Relaxed surfaces of Sc4MgRu6As6 (Im-3m)

Miller indices refer to the conventional cell with roughly a = 8.2 Å. A slab's termination, or an adsorbate's site, needn't be the most stable one. Unless it was free, the lattice is the bulk crystal's, which may come from another functional.

A (111) slab (30 As, 5 Mg, 30 Ru and 20 Sc atoms), relaxed in r2SCAN with the first 31 atoms held:
85
Lattice="11.6194 0 0 5.8097 10.0627 0 0 0 25.9149" pbc="T T F"
Mg 0 0 11.349
As 5.81 1.194 12.194
As 3.939 4.434 12.194
As 7.681 4.434 12.194
Sc 2.905 1.677 12.535
Sc 8.715 1.677 12.535
Ru 10.167 4.193 12.535
Ru 13.072 4.193 12.535
Sc 5.81 6.708 12.535
Ru 8.715 6.708 12.535
Sc 11.619 6.708 12.535
Ru 14.524 6.708 12.535
Ru 10.167 9.224 12.535
Ru 13.072 9.224 12.535
As 11.619 2.16 12.877
As 7.681 8.982 12.877
As 15.558 8.982 12.877
Mg 5.81 3.354 13.721
As 11.619 4.548 14.565
As 9.748 7.789 14.565
As 13.49 7.789 14.565
Sc 0 0 14.907
Ru 2.905 0 14.907
Sc 5.81 0 14.907
Ru 8.715 0 14.907
Ru 1.452 2.516 14.907
Ru 10.167 2.516 14.907
Sc 2.905 5.031 14.907
Sc 8.715 5.031 14.907
Ru 4.357 7.547 14.907
Ru 7.262 7.547 14.907
As 11.619 4.329 7.278
As 9.559 7.898 7.278
As 13.68 7.898 7.278
As 3.94 2.275 7.966
As 7.679 2.275 7.966
Ru 10.223 2.453 7.977
Ru 13.016 2.453 7.977
Sc 8.777 5.067 7.986
Sc 14.462 5.067 7.986
As 5.81 5.513 7.966
Ru 7.236 7.627 7.977
Ru 16.003 7.627 7.977
Ru 8.632 10.046 7.977
Sc 11.619 9.991 7.986
Ru 14.606 10.046 7.977
Sc 0 0 8.123
Mg 11.619 6.708 8.595
As 1.906 1.101 9.94
As 9.713 1.101 9.94
Sc 5.81 3.354 9.887
As 5.81 7.862 9.94
Ru 4.388 0.861 10.13
Ru 7.231 0.861 10.13
Ru 2.94 3.37 10.13
Ru 8.679 3.37 10.13
Sc 11.619 3.491 10.064
Ru 4.361 5.831 10.13
Ru 7.258 5.831 10.13
Sc 8.833 8.317 10.064
Sc 14.406 8.317 10.064
As 9.793 5.654 10.501
As 13.446 5.654 10.501
As 11.619 8.817 10.501
As 3.922 2.265 15.161
As 7.697 2.265 15.161
As 5.81 5.534 15.161
Mg 11.619 6.708 16.36
Sc 5.81 3.354 17.027
Ru 4.426 0.871 17.108
Ru 7.194 0.871 17.108
As 1.934 1.116 17.099
As 9.686 1.116 17.099
Ru 2.967 3.397 17.108
Ru 8.652 3.397 17.108
Sc 11.619 3.538 17.052
Ru 4.351 5.795 17.108
Ru 7.268 5.795 17.108
As 5.81 7.83 17.099
Sc 8.874 8.294 17.052
Sc 14.365 8.294 17.052
As 9.589 5.536 17.749
As 13.649 5.536 17.749
As 11.619 9.052 17.749
Mg 0 0 18.314

A (211) slab (24 As, 4 Mg, 24 Ru and 16 Sc atoms), relaxed in r2SCAN:
68
Lattice="7.1154 0 0 0 11.6194 0 0 0 28.3169" pbc="T T F"
Sc 6.027 2.618 7.813
As 1.596 3.763 7.885
As 6.172 11.519 7.859
As 1.673 7.909 7.962
Ru 1.185 1.414 8.51
Ru 1.212 10.246 8.533
Mg 0.118 5.883 8.922
Ru 3.471 2.892 9.142
Sc 3.545 0.005 9.283
Sc 3.256 5.899 9.253
Ru 3.491 8.79 9.256
Ru 5.899 1.441 9.998
Ru 5.895 10.179 9.973
As 5.543 4.031 10.123
As 5.571 7.652 10.063
As 0.798 0.004 10.457
Sc 1.104 2.985 10.747
Sc 1.161 8.655 10.701
As 1.459 5.809 11.295
As 3.883 1.903 11.439
As 3.924 9.754 11.485
Ru 3.537 4.379 11.602
Ru 3.562 7.256 11.613
Mg 2.383 0.008 12.538
Ru 5.926 2.913 12.451
Sc 5.883 5.822 12.464
Ru 5.942 8.681 12.459
Sc 5.974 11.565 12.513
Ru 1.169 4.343 13.32
Ru 1.185 7.265 13.316
As 0.838 1.868 13.566
As 0.859 9.738 13.566
As 3.207 5.812 13.652
Sc 3.542 2.911 14.16
Sc 3.574 8.721 14.157
As 3.908 0.002 14.665
As 6.256 3.928 14.751
As 6.278 7.678 14.751
Ru 5.93 1.456 15.001
Ru 5.946 10.153 14.996
Sc 1.141 5.756 15.804
Mg 4.733 5.818 15.779
Sc 1.232 0.012 15.853
Ru 1.173 2.871 15.858
Ru 1.189 8.723 15.866
Ru 3.554 1.446 16.704
Ru 3.579 10.188 16.715
As 3.192 3.944 16.832
As 3.233 7.712 16.877
As 5.656 -0.001 17.022
Sc 5.954 2.845 17.616
Sc 6.012 8.794 17.569
As 6.318 5.814 17.86
As 1.573 9.841 18.194
As 1.545 1.842 18.254
Ru 1.22 4.369 18.344
Ru 1.217 7.251 18.319
Sc 3.57 5.814 19.034
Sc 3.86 0.089 19.064
Ru 3.624 2.98 19.061
Ru 3.644 8.702 19.174
Mg 6.997 0.073 19.395
Ru 5.903 4.437 19.784
Ru 5.93 7.224 19.807
As 5.443 2.1 20.354
As 5.519 9.572 20.431
As 0.943 5.709 20.458
Sc 1.088 8.427 20.504

A (110) slab (12 As, 2 Mg, 12 Ru and 8 Sc atoms, net moment 1.6 μB), relaxed in r2SCAN with the first 15 atoms held:
34
Lattice="7.1154 0 0 -2.3718 6.7085 0 0 0 25.067" pbc="T T F"
Ru 5.93 0.839 10.355
Ru -1.186 5.87 10.355
Sc 3.558 0 11.807
As 0.844 1.194 11.807
Sc -1.186 3.354 11.807
Mg 2.372 3.354 11.807
As 3.899 5.515 11.807
Ru 5.93 0.839 13.26
Ru -1.186 5.87 13.26
As 3.899 2.274 13.678
As 0.844 4.434 13.678
Ru 3.558 0 14.712
Sc 1.186 1.677 14.712
Ru -1.186 3.354 14.712
Sc 3.558 5.031 14.712
As 5.524 1.126 7.752
As -0.78 5.583 7.752
Ru 3.345 2.666 7.858
Ru 1.399 4.042 7.858
Sc 1 1.414 8.741
Sc 3.744 5.295 8.741
Ru 3.558 0 8.874
Ru -1.186 3.354 8.874
As 3.938 2.247 10.091
As 0.806 4.462 10.091
As 5.595 1.075 15.725
As -0.852 5.634 15.725
Ru 3.539 2.529 16.224
Ru 1.205 4.179 16.224
Sc 3.558 0 17.252
Sc -1.186 3.354 17.252
Mg 0 0 17.533
As 1.473 2.083 17.638
As 3.271 4.625 17.638

A (321) slab (30 As, 5 Mg, 30 Ru and 20 Sc atoms, net moment 0.3 μB), relaxed in r2SCAN with the first 33 atoms held:
85
Lattice="7.1154 0 0 -2.3718 17.7489 0 0 0 26.6608" pbc="T T F"
As 6.271 0.774 11.209
Ru 1.186 9.191 11.367
Ru -1.186 13.629 11.367
As 3.899 4.663 11.842
Ru 5.93 3.169 11.916
Sc 3.558 7.607 11.916
Ru 1.186 12.044 11.916
Sc -1.186 16.481 11.916
Mg 2.372 16.481 11.916
As 3.216 10.551 11.99
Ru 1.186 1.585 12.465
Ru 5.93 6.022 12.465
As 0.844 14.44 12.623
As -0.844 8.509 12.698
Sc 1.186 4.437 13.014
Sc 3.558 13.312 13.014
As 3.216 0.365 13.33
As -0.844 12.184 13.405
Ru 3.558 2.853 13.563
Ru 1.186 7.29 13.563
As 3.899 16.073 14.038
Sc 5.93 1.268 14.112
Ru 3.558 5.705 14.112
Sc 1.186 10.142 14.112
Mg 4.744 10.142 14.112
Ru -1.186 14.579 14.112
As 5.588 4.212 14.186
Ru 1.186 12.995 14.661
Ru -1.186 17.432 14.661
As 3.216 8.101 14.819
As 1.528 2.17 14.893
Sc 5.93 6.973 15.21
Sc 1.186 15.847 15.21
As -0.872 17.258 7.337
Sc 1.359 2.192 7.834
Ru 1.356 15.874 7.891
As 4.005 3.259 8.107
Ru 3.631 0.827 8.274
Ru 3.344 14.483 8.392
Sc 3.703 17.15 8.684
As -1.548 12.996 8.842
As 4.019 7.281 8.89
Sc 1.322 8.338 9.029
Ru 5.912 2.203 9.164
Ru -1.197 15.506 9.155
As 1.589 11.01 9.49
Mg 2.527 5.078 9.564
Ru 1.212 0.621 9.746
Sc 1.028 13.754 9.693
Sc 5.675 5.044 9.857
Ru 3.624 9.478 9.854
As 0.789 16.834 9.943
Ru 5.917 7.918 10.256
Ru 3.559 12.377 10.263
As 0.839 3.117 10.395
Sc -1.094 10.838 10.64
As 3.938 14.863 10.635
Sc 3.537 1.964 10.774
As 0.845 6.615 11.079
As 3.182 11.744 15.43
As 1.562 5.773 15.69
Ru 3.514 14.234 15.736
Ru 3.575 0.958 15.825
As -0.781 9.731 16.124
Sc 3.862 3.882 16.187
Ru 1.207 8.201 16.3
Ru 3.524 17.082 16.349
Mg -0.069 3.864 16.421
Sc -1.196 12.627 16.366
As -1.545 15.573 16.391
Ru 3.645 6.688 16.756
Ru 1.223 11.025 16.846
As 5.654 1.718 16.997
Sc 1.192 0.487 17.062
As 1.473 13.451 17.173
Sc 3.665 9.457 17.285
As 5.499 5.615 17.817
Ru 5.992 7.984 17.754
Ru 3.622 12.253 17.801
As 1.419 17.064 17.775
Sc 3.545 14.919 18.175
Ru -1.173 10.763 18.282
Mg -0.1 15.003 18.522
As 1.007 9.25 18.581
As -1.697 12.982 19.25
